Relaxed structures: Pnma SrTa2O6(100) on P3221 SiO2(10-10)

2 cells of SrTa2O6(100) on 3 of SiO2(10-10), with [001] along [0001]; the film is strained by −4.0% and −4.1% in the plane and +3.4% along its normal. The learned potential PET-MAD placed the film on the substrate, for up to three pairs of terminations. DFT then relaxed up to 6 Å on each side of the interface, with the rest of the substrate held and the rest of the film rigid, and the same atoms of each slab alone.

The interface (186 O, 45 Si, 16 Sr and 32 Ta atoms), relaxed in r2SCAN+rVV10:
279
Lattice="0 5.3827 0 -14.622 0 0 0 0 57.6" pbc="T T F"
O -10.149 4.505 6.8
O -5.275 4.505 6.8
O -0.401 4.505 6.8
Si -9.779 3.753 8.051
Si -4.905 3.753 8.051
Si -0.031 3.753 8.051
O -10.487 2.419 8.593
O -5.613 2.419 8.593
O -0.739 2.419 8.593
O -13.547 4.196 9.147
O -8.673 4.196 9.147
O -3.799 4.196 9.147
O -12.494 1.178 9.737
O -7.62 1.178 9.737
O -2.746 1.178 9.737
Si -11.027 1.794 9.982
Si -6.153 1.794 9.982
Si -1.279 1.794 9.982
Si -13.462 5.38 10.258
Si -8.588 5.38 10.258
Si -3.714 5.38 10.258
O -10.067 0.599 10.489
O -5.193 0.599 10.489
O -0.319 0.599 10.489
O -11.06 2.972 11.085
O -6.186 2.972 11.085
O -1.312 2.972 11.085
O -12.926 4.76 11.642
O -8.052 4.76 11.642
O -3.178 4.76 11.642
Si -12.003 3.579 12.245
Si -7.129 3.579 12.245
Si -2.255 3.579 12.245
O -12.946 2.396 12.809
O -8.072 2.396 12.809
O -3.198 2.396 12.809
O -11.078 4.193 13.41
O -6.204 4.193 13.41
O -1.33 4.193 13.41
O -10.093 1.19 13.978
O -5.219 1.19 13.978
O -0.345 1.19 13.978
Si -13.49 1.794 14.204
Si -8.616 1.794 14.204
Si -3.742 1.794 14.204
Si -11.053 0 14.504
Si -6.179 0 14.504
Si -1.305 0 14.504
O -12.53 0.604 14.73
O -7.656 0.604 14.73
O -2.782 0.604 14.73
O -13.515 2.984 15.298
O -8.641 2.984 15.298
O -3.767 2.984 15.298
O -10.51 4.779 15.896
O -5.636 4.779 15.896
O -0.762 4.779 15.896
Si -14.449 3.588 16.465
Si -9.575 3.588 16.465
Si -4.701 3.588 16.465
O -10.51 2.398 17.033
O -5.636 2.398 17.033
O -0.762 2.398 17.033
O -13.515 4.193 17.631
O -8.641 4.193 17.631
O -3.767 4.193 17.631
O -12.53 1.19 18.199
O -7.656 1.19 18.199
O -2.782 1.19 18.199
Si -11.053 1.794 18.425
Si -6.179 1.794 18.425
Si -1.305 1.794 18.425
Si -13.49 0 18.725
Si -8.616 0 18.725
Si -3.742 0 18.725
O -10.093 0.604 18.951
O -5.219 0.604 18.951
O -0.345 0.604 18.951
O -11.078 2.984 19.519
O -6.204 2.984 19.519
O -1.33 2.984 19.519
O -12.947 4.779 20.117
O -8.073 4.779 20.117
O -3.199 4.779 20.117
Si -12.012 3.588 20.686
Si -7.138 3.588 20.686
Si -2.264 3.588 20.686
O -12.947 2.398 21.254
O -8.073 2.398 21.254
O -3.199 2.398 21.254
O -11.078 4.193 21.852
O -6.204 4.193 21.852
O -1.33 4.193 21.852
O -10.093 1.19 22.42
O -5.219 1.19 22.42
O -0.345 1.19 22.42
Si -13.49 1.794 22.646
Si -8.616 1.794 22.646
Si -3.742 1.794 22.646
Si -6.178 0.003 22.935
Si -1.286 0.006 22.936
Si -11.039 5.377 22.958
O -7.657 0.597 23.15
O -12.522 0.6 23.166
O -2.771 0.598 23.157
O -8.714 2.974 23.703
O -13.527 2.936 23.788
O -3.821 2.886 23.875
O -5.582 4.806 24.3
O -0.6 4.886 24.292
O -10.489 4.77 24.358
Si -9.628 3.509 24.912
Si -14.378 3.679 24.933
Si -4.596 3.758 25.013
O -0.938 2.74 25.538
O -10.622 2.414 25.553
O -3.545 4.616 25.928
O -7.247 0.911 26.008
O -5.518 2.907 26.027
O -8.479 3.89 25.98
O -13.351 4.069 26.133
O -0.296 0.528 26.771
Si -8.165 5.221 26.794
O -12.289 0.958 26.924
Si -6.26 1.805 26.947
Si -1.056 1.936 26.903
Si -10.816 1.635 26.978
O -9.615 0.518 27.059
Si -3.658 0.169 27.246
O -2.602 1.448 27.215
Si -13.475 5.298 27.2
O -5.089 0.819 27.474
O -7.177 2.302 28.182
O -10.553 2.578 28.239
O -0.472 2.604 28.25
O -7.409 4.904 28.209
O -3.279 4.723 28.587
O -13.809 4.905 28.749
O -11.147 5.205 29.184
Sr -1.416 0.67 29.446
Sr -9.006 0.979 29.462
O -5.164 3.157 29.502
Ta -7.049 3.634 29.713
O -12.583 2.664 29.894
Ta -14.24 3.442 29.999
Ta -10.886 3.641 29.976
O -8.934 3.806 29.977
Ta -3.476 3.531 30.211
O -1.595 3.837 30.236
O -3.138 1.744 30.897
O -7.309 2.08 31.007
O -0.164 1.835 31.064
O -10.323 1.906 31.174
O -6.661 4.788 31.191
O -13.982 4.501 31.558
O -3.911 4.44 31.739
O -11.125 4.437 31.77
Ta -7.13 0.925 32.463
Ta -14.391 0.811 32.599
Ta -10.649 0.787 32.578
Ta -3.352 0.847 32.627
O -12.559 1.224 32.571
O -5.218 1.225 32.606
O -8.82 0.068 32.671
O -1.609 0.063 32.687
Sr -12.51 3.481 33.604
Sr -5.293 3.514 33.652
O -7.363 2.221 33.886
O -3.094 2.228 33.887
O -0.078 2.197 33.915
O -10.407 2.175 33.963
O -14.075 5.197 34.435
O -11.022 5.196 34.437
O -6.764 5.197 34.435
O -3.711 5.196 34.437
Sr -8.893 3.897 34.695
Sr -1.582 3.897 34.695
O -12.54 1.94 35.595
O -5.229 1.94 35.595
O -8.887 0.777 35.821
O -1.577 0.777 35.821
Ta -14.298 1.175 35.776
Ta -10.772 1.17 35.778
Ta -6.987 1.175 35.776
Ta -3.461 1.17 35.778
O -10.295 2.945 36.638
O -7.488 2.94 36.64
O -2.984 2.945 36.638
O -0.177 2.94 36.64
O -11.142 0.247 37.38
O -3.831 0.247 37.38
O -13.949 0.252 37.383
O -6.638 0.252 37.383
O -12.546 3.47 38.206
O -5.235 3.47 38.206
Ta -14.432 3.863 38.243
Ta -10.647 3.865 38.244
Ta -7.121 3.863 38.243
Ta -3.336 3.865 38.244
O -8.888 4.631 38.428
O -1.577 4.631 38.428
Sr -12.55 1.204 39.326
Sr -5.239 1.204 39.326
O -10.422 2.505 39.586
O -7.369 2.504 39.584
O -3.111 2.505 39.586
O -0.058 2.504 39.584
O -14.077 4.894 40.129
O -11.022 4.892 40.125
O -6.766 4.894 40.129
O -3.711 4.892 40.125
Sr -8.893 0.809 40.383
Sr -1.582 0.809 40.383
O -12.556 2.769 41.283
O -5.245 2.769 41.283
Ta -14.327 3.533 41.468
Ta -10.799 3.533 41.468
Ta -7.016 3.533 41.468
Ta -3.488 3.533 41.468
O -8.9 3.935 41.513
O -1.589 3.935 41.513
O -10.299 1.765 42.328
O -7.493 1.76 42.326
O -2.988 1.765 42.328
O -0.182 1.76 42.326
O -13.957 4.455 43.073
O -11.151 4.454 43.075
O -6.646 4.455 43.073
O -3.84 4.454 43.075
Ta -14.451 0.839 43.934
Ta -10.667 0.843 43.932
Ta -7.14 0.839 43.934
Ta -3.356 0.843 43.932
O -12.553 1.24 43.892
O -5.242 1.24 43.892
O -8.898 0.077 44.117
O -1.587 0.077 44.117
Sr -12.548 3.502 45.016
Sr -5.237 3.502 45.016
O -10.419 2.203 45.27
O -7.366 2.199 45.276
O -3.108 2.203 45.27
O -0.055 2.199 45.276
O -14.07 5.186 45.822
O -11.032 5.189 45.821
O -6.759 5.186 45.822
O -3.721 5.189 45.821
Sr -8.894 3.888 46.081
Sr -1.583 3.888 46.081
O -12.549 1.953 46.982
O -5.238 1.953 46.982
O -8.894 0.813 47.175
O -1.583 0.813 47.175
Ta -14.303 1.151 47.165
Ta -10.793 1.151 47.166
Ta -6.992 1.151 47.165
Ta -3.482 1.151 47.166
O -10.355 2.984 47.997
O -7.432 2.983 47.998
O -3.044 2.984 47.997
O -0.121 2.983 47.998
O -13.991 0.276 48.772
O -11.107 0.276 48.771
O -6.68 0.276 48.772
O -3.796 0.276 48.771
Ta -14.489 3.792 49.648
Ta -10.607 3.791 49.648
Ta -7.178 3.792 49.648
Ta -3.296 3.791 49.648
O -8.893 4.545 50.068
O -1.582 4.545 50.068
O -12.548 4.014 50.169
O -5.237 4.014 50.169
Sr -12.549 1.16 50.675
Sr -5.238 1.16 50.675
O -14.539 2.412 50.799
O -10.56 2.408 50.796
O -7.228 2.412 50.799
O -3.249 2.408 50.796

The strained slab of Pnma SrTa2O6(100) alone (96 O, 16 Sr and 32 Ta atoms), relaxed in r2SCAN+rVV10:
144
Lattice="0 5.3827 0 -14.622 0 0 0 0 35.84" pbc="T T F"
O -14.206 4.973 6.992
O -10.894 4.973 6.992
O -6.895 4.973 6.992
O -3.583 4.973 6.992
Sr -8.895 0.829 7.098
Sr -1.583 0.829 7.098
O -8.895 3.367 7.603
O -1.583 3.367 7.603
O -12.55 2.824 7.7
O -5.239 2.824 7.7
Ta -14.259 3.585 8.133
Ta -10.841 3.585 8.133
Ta -6.949 3.585 8.133
Ta -3.53 3.585 8.133
O -10.338 1.718 8.999
O -7.452 1.719 9
O -3.027 1.718 8.999
O -0.141 1.719 9
O -14.01 4.393 9.784
O -11.09 4.392 9.783
O -6.699 4.393 9.784
O -3.779 4.392 9.783
Ta -14.451 0.845 10.611
Ta -10.651 0.845 10.61
Ta -7.14 0.845 10.611
Ta -3.34 0.845 10.61
O -12.55 1.193 10.592
O -5.239 1.193 10.592
O -8.895 0.048 10.788
O -1.584 0.048 10.788
Sr -12.549 3.492 11.716
Sr -5.238 3.492 11.716
O -10.407 2.194 11.948
O -3.096 2.194 11.948
O -7.378 2.196 11.95
O -0.067 2.196 11.95
O -14.078 5.186 12.5
O -11.025 5.185 12.502
O -6.767 5.186 12.5
O -3.714 5.185 12.502
Sr -8.896 3.887 12.759
Sr -1.585 3.887 12.759
O -12.543 1.93 13.659
O -5.232 1.93 13.659
Ta -14.301 1.165 13.841
Ta -10.775 1.16 13.843
Ta -6.99 1.165 13.841
Ta -3.464 1.16 13.843
O -8.89 0.766 13.885
O -1.579 0.766 13.885
O -10.298 2.935 14.702
O -7.491 2.93 14.704
O -2.987 2.935 14.702
O -0.18 2.93 14.704
O -13.952 0.242 15.447
O -11.145 0.237 15.444
O -6.641 0.242 15.447
O -3.834 0.237 15.444
O -12.549 3.459 16.27
O -5.238 3.459 16.27
Ta -14.435 3.853 16.307
Ta -10.65 3.855 16.309
Ta -7.124 3.853 16.307
Ta -3.339 3.855 16.309
O -8.891 4.62 16.492
O -1.58 4.62 16.492
Sr -12.553 1.194 17.39
Sr -5.242 1.194 17.39
O -7.372 2.494 17.648
O -0.061 2.494 17.648
O -10.425 2.495 17.65
O -3.114 2.495 17.65
O -14.08 4.883 18.193
O -11.025 4.882 18.19
O -6.769 4.883 18.193
O -3.714 4.882 18.19
Sr -8.896 0.799 18.448
Sr -1.585 0.799 18.448
O -12.559 2.759 19.347
O -5.248 2.759 19.347
Ta -14.33 3.523 19.533
Ta -10.802 3.522 19.532
Ta -7.019 3.523 19.533
Ta -3.491 3.522 19.532
O -8.903 3.924 19.577
O -1.592 3.924 19.577
O -7.496 1.75 20.39
O -0.185 1.75 20.39
O -10.302 1.755 20.392
O -2.991 1.755 20.392
O -13.96 4.444 21.137
O -11.153 4.443 21.139
O -6.649 4.444 21.137
O -3.842 4.443 21.139
Ta -14.454 0.829 21.998
Ta -10.67 0.832 21.997
Ta -7.143 0.829 21.998
Ta -3.359 0.832 21.997
O -12.556 1.23 21.956
O -5.245 1.23 21.956
O -8.901 0.067 22.182
O -1.59 0.067 22.182
Sr -12.551 3.492 23.08
Sr -5.24 3.492 23.08
O -10.422 2.192 23.335
O -7.369 2.188 23.34
O -3.111 2.192 23.335
O -0.058 2.188 23.34
O -14.073 5.176 23.886
O -11.035 5.179 23.886
O -6.762 5.176 23.886
O -3.724 5.179 23.886
Sr -8.897 3.878 24.145
Sr -1.586 3.878 24.145
O -12.552 1.942 25.046
O -5.241 1.942 25.046
O -8.897 0.803 25.24
O -1.586 0.803 25.24
Ta -14.306 1.14 25.229
Ta -10.796 1.141 25.23
Ta -6.995 1.14 25.229
Ta -3.485 1.141 25.23
O -10.358 2.974 26.061
O -7.435 2.972 26.063
O -3.047 2.974 26.061
O -0.124 2.972 26.063
O -13.994 0.266 26.836
O -11.11 0.266 26.835
O -6.683 0.266 26.836
O -3.799 0.266 26.835
Ta -14.492 3.781 27.713
Ta -10.61 3.781 27.712
Ta -7.181 3.781 27.713
Ta -3.299 3.781 27.712
O -8.896 4.535 28.132
O -1.585 4.535 28.132
O -12.551 4.003 28.234
O -5.24 4.003 28.234
Sr -12.552 1.149 28.74
Sr -5.241 1.149 28.74
O -14.541 2.402 28.863
O -10.563 2.398 28.861
O -7.23 2.402 28.863
O -3.252 2.398 28.861

The interface (186 O, 45 Si, 16 Sr and 32 Ta atoms), relaxed in r2SCAN+rVV10:
279
Lattice="0 5.3827 0 -14.622 0 0 0 0 57.6" pbc="T T F"
O -13.638 3.945 7.065
O -8.764 3.945 7.065
O -3.89 3.945 7.065
O -11.87 0.761 7.303
O -6.996 0.761 7.303
O -2.122 0.761 7.303
Si -13.154 5.165 7.854
Si -8.28 5.165 7.854
Si -3.406 5.165 7.854
Si -10.784 1.584 8.072
Si -5.91 1.584 8.072
Si -1.036 1.584 8.072
O -14.216 1.032 8.16
O -9.342 1.032 8.16
O -4.468 1.032 8.16
O -11.064 2.802 9.016
O -6.19 2.802 9.016
O -1.316 2.802 9.016
O -12.652 4.863 9.418
O -7.778 4.863 9.418
O -2.904 4.863 9.418
Si -11.986 3.586 10.114
Si -7.112 3.586 10.114
Si -2.238 3.586 10.114
O -12.996 2.469 10.688
O -8.122 2.469 10.688
O -3.248 2.469 10.688
O -11.05 4.16 11.3
O -6.176 4.16 11.3
O -1.302 4.16 11.3
O -10.09 1.18 11.823
O -5.216 1.18 11.823
O -0.342 1.18 11.823
Si -13.493 1.802 12.068
Si -8.619 1.802 12.068
Si -3.745 1.802 12.068
Si -11.053 0 12.369
Si -6.179 0 12.369
Si -1.305 0 12.369
O -12.53 0.604 12.595
O -7.656 0.604 12.595
O -2.782 0.604 12.595
O -13.515 2.984 13.163
O -8.641 2.984 13.163
O -3.767 2.984 13.163
O -10.51 4.779 13.761
O -5.636 4.779 13.761
O -0.762 4.779 13.761
Si -14.449 3.588 14.329
Si -9.575 3.588 14.329
Si -4.701 3.588 14.329
O -10.51 2.398 14.898
O -5.636 2.398 14.898
O -0.762 2.398 14.898
O -13.515 4.193 15.495
O -8.641 4.193 15.495
O -3.767 4.193 15.495
O -12.53 1.19 16.064
O -7.656 1.19 16.064
O -2.782 1.19 16.064
Si -11.053 1.794 16.29
Si -6.179 1.794 16.29
Si -1.305 1.794 16.29
Si -13.49 0 16.59
Si -8.616 0 16.59
Si -3.742 0 16.59
O -10.093 0.604 16.816
O -5.219 0.604 16.816
O -0.345 0.604 16.816
O -11.078 2.984 17.384
O -6.204 2.984 17.384
O -1.33 2.984 17.384
O -12.947 4.779 17.982
O -8.073 4.779 17.982
O -3.199 4.779 17.982
Si -12.012 3.588 18.55
Si -7.138 3.588 18.55
Si -2.264 3.588 18.55
O -12.947 2.398 19.119
O -8.073 2.398 19.119
O -3.199 2.398 19.119
O -11.078 4.193 19.717
O -6.204 4.193 19.717
O -1.33 4.193 19.717
O -10.093 1.19 20.285
O -5.219 1.19 20.285
O -0.345 1.19 20.285
Si -13.49 1.794 20.511
Si -8.616 1.794 20.511
Si -3.742 1.794 20.511
Si -11.053 0 20.811
Si -6.179 0 20.811
Si -1.305 0 20.811
O -12.53 0.604 21.037
O -7.656 0.604 21.037
O -2.782 0.604 21.037
O -13.515 2.984 21.605
O -8.641 2.984 21.605
O -3.767 2.984 21.605
O -10.484 4.795 22.203
O -5.673 4.772 22.2
O -0.743 4.774 22.2
Si -14.416 3.609 22.806
Si -4.691 3.624 22.75
Si -9.429 3.718 22.794
O -5.574 2.398 23.345
O -0.691 2.469 23.518
O -10.247 2.631 23.653
O -8.327 4.44 23.717
O -3.716 4.37 23.791
O -13.494 4.223 23.983
O -12.254 1.091 24.237
O -2.429 1.084 24.788
Si -10.867 1.698 24.79
Si -5.995 1.937 24.836
O -7.426 1.199 24.936
Si -3.604 0.018 25.018
Si -13.222 0.051 25.009
Si -1.056 1.903 24.996
Si -8.4 5.29 25.094
O -9.895 0.494 25.235
O -4.934 0.853 25.384
O -14.544 0.848 25.479
O -5.917 3.291 25.71
O -11.195 2.495 26.148
O -1.214 3.125 26.068
O -8.141 4.291 26.336
O -3.417 4.528 26.341
O -12.433 4.881 26.327
Si -6.803 3.65 27.044
Si -11.799 3.606 27.14
Si -2.32 3.665 27.162
O -6.596 2.356 28.013
O -2.946 2.438 27.968
O -12.912 2.92 28.072
O -10.577 4.103 28.091
O -6.347 4.765 28.123
O -2.112 4.686 28.428
Sr -4.474 0.773 28.454
Sr -12.033 0.836 28.715
O -14.087 5.173 28.867
O -8.33 3.583 29.469
O -0.823 2.773 29.772
Ta -6.394 3.522 29.784
O -4.521 3.997 29.775
Ta -2.582 3.427 29.904
Ta -13.779 3.723 29.86
Ta -10.115 3.56 30.023
O -11.869 4.266 30.234
O -10.366 1.763 30.558
O -6.021 1.804 30.607
O -3.219 1.727 30.653
O -13.132 1.857 30.754
O -6.763 4.478 31.408
O -2.326 4.456 31.464
O -14.134 4.51 31.588
O -9.619 4.458 31.595
O -8.207 1.317 32.227
O -0.922 1.344 32.229
Ta -13.64 0.911 32.259
Ta -6.313 0.862 32.261
Ta -2.773 0.866 32.3
Ta -10.098 0.87 32.353
O -4.565 0.126 32.483
O -11.843 0.2 32.55
Sr -8.168 3.542 33.398
Sr -0.882 3.554 33.412
O -6.063 2.236 33.6
O -3.052 2.243 33.621
O -10.321 2.27 33.63
O -13.393 2.252 33.664
O -13.999 5.257 34.172
O -9.741 5.258 34.17
O -6.688 5.257 34.172
O -2.43 5.258 34.17
Sr -11.87 3.958 34.43
Sr -4.559 3.958 34.43
O -8.207 2.001 35.33
O -0.896 2.001 35.33
Ta -13.749 1.232 35.513
Ta -9.964 1.236 35.511
Ta -6.438 1.232 35.513
Ta -2.653 1.236 35.511
O -11.865 0.838 35.556
O -4.554 0.838 35.556
O -13.272 3.006 36.373
O -10.465 3.001 36.375
O -5.961 3.006 36.373
O -3.154 3.001 36.375
O -14.119 0.308 37.115
O -9.615 0.313 37.118
O -6.808 0.308 37.115
O -2.304 0.313 37.118
O -8.212 3.531 37.941
O -0.901 3.531 37.941
Ta -13.624 3.926 37.979
Ta -10.098 3.924 37.978
Ta -6.313 3.926 37.979
Ta -2.787 3.924 37.978
O -11.865 4.692 38.163
O -4.554 4.692 38.163
Sr -8.216 1.265 39.061
Sr -0.905 1.265 39.061
O -13.399 2.566 39.321
O -10.346 2.565 39.319
O -6.088 2.566 39.321
O -3.035 2.565 39.319
O -14 4.953 39.86
O -9.744 4.955 39.864
O -6.689 4.953 39.86
O -2.433 4.955 39.864
Sr -11.87 0.87 40.118
Sr -4.559 0.87 40.118
O -8.222 2.83 41.018
O -0.911 2.83 41.018
Ta -13.776 3.594 41.203
Ta -9.993 3.594 41.203
Ta -6.465 3.594 41.203
Ta -2.682 3.594 41.203
O -11.877 3.996 41.248
O -4.566 3.996 41.248
O -13.276 1.826 42.063
O -10.47 1.821 42.061
O -5.965 1.826 42.063
O -3.159 1.821 42.061
O -14.128 4.515 42.81
O -9.623 4.516 42.808
O -6.817 4.515 42.81
O -2.312 4.516 42.808
O -8.219 1.301 43.627
O -0.908 1.301 43.627
Ta -13.644 0.904 43.667
Ta -10.117 0.9 43.669
Ta -6.333 0.904 43.667
Ta -2.806 0.9 43.669
O -11.875 0.138 43.852
O -4.564 0.138 43.852
Sr -8.214 3.563 44.751
Sr -0.903 3.563 44.751
O -13.396 2.264 45.005
O -10.343 2.259 45.011
O -6.085 2.264 45.005
O -3.032 2.259 45.011
O -9.736 5.247 45.557
O -2.425 5.247 45.557
O -14.009 5.25 45.556
O -6.698 5.25 45.556
Sr -11.871 3.949 45.816
Sr -4.56 3.949 45.816
O -8.215 2.014 46.717
O -0.904 2.014 46.717
O -11.871 0.874 46.91
O -4.56 0.874 46.91
Ta -13.771 1.212 46.901
Ta -9.969 1.212 46.9
Ta -6.46 1.212 46.901
Ta -2.658 1.212 46.9
O -13.332 3.045 47.732
O -10.409 3.044 47.733
O -6.021 3.045 47.732
O -3.098 3.044 47.733
O -14.084 0.337 48.506
O -9.657 0.337 48.507
O -6.773 0.337 48.506
O -2.346 0.337 48.507
Ta -13.584 3.852 49.383
Ta -10.155 3.853 49.383
Ta -6.273 3.852 49.383
Ta -2.844 3.853 49.383
O -11.87 4.606 49.803
O -4.559 4.606 49.803
O -8.214 4.075 49.904
O -0.903 4.075 49.904
Sr -8.215 1.221 50.41
Sr -0.904 1.221 50.41
O -13.537 2.469 50.531
O -10.205 2.473 50.534
O -6.226 2.469 50.531
O -2.894 2.473 50.534
